Relaxed surfaces of CuN2La2Sr2O2 (I4/mmm)

Miller indices refer to the conventional cell with roughly a = 3.7 Å, c = 22.9 Å. A slab's termination, or an adsorbate's site, needn't be the most stable one. Unless it was free, the lattice is the bulk crystal's, which may come from another functional.

A (001) slab with Sr2O2 beyond the crystal's formula (1 Cu, 2 La, 2 N, 4 O and 4 Sr atoms), relaxed in r2SCAN:
13
Lattice="3.7089 0 0 0 3.7089 0 0 0 29.6519" pbc="T T F"
O 0 0 7.941
Sr 1.854 1.854 7.871
Sr 0 0 10.409
O 1.854 1.854 10.452
N 0 0 12.938
La 1.854 1.854 12.978
Cu 0 0 14.826
N 0 0 16.714
La 1.854 1.854 16.674
Sr 0 0 19.243
O 1.854 1.854 19.2
O 0 0 21.711
Sr 1.854 1.854 21.781

A (001) slab (1 Cu, 2 La, 2 N, 2 O and 2 Sr atoms), relaxed in r2SCAN:
9
Lattice="3.7089 0 0 0 3.7089 0 0 0 24.4222" pbc="T T F"
Sr 0 0 7.825
O 1.854 1.854 8.035
N 0 0 10.318
La 1.854 1.854 10.39
Cu 0 0 12.211
La 1.854 1.854 14.032
N 0 0 14.104
O 1.854 1.854 16.387
Sr 0 0 16.597
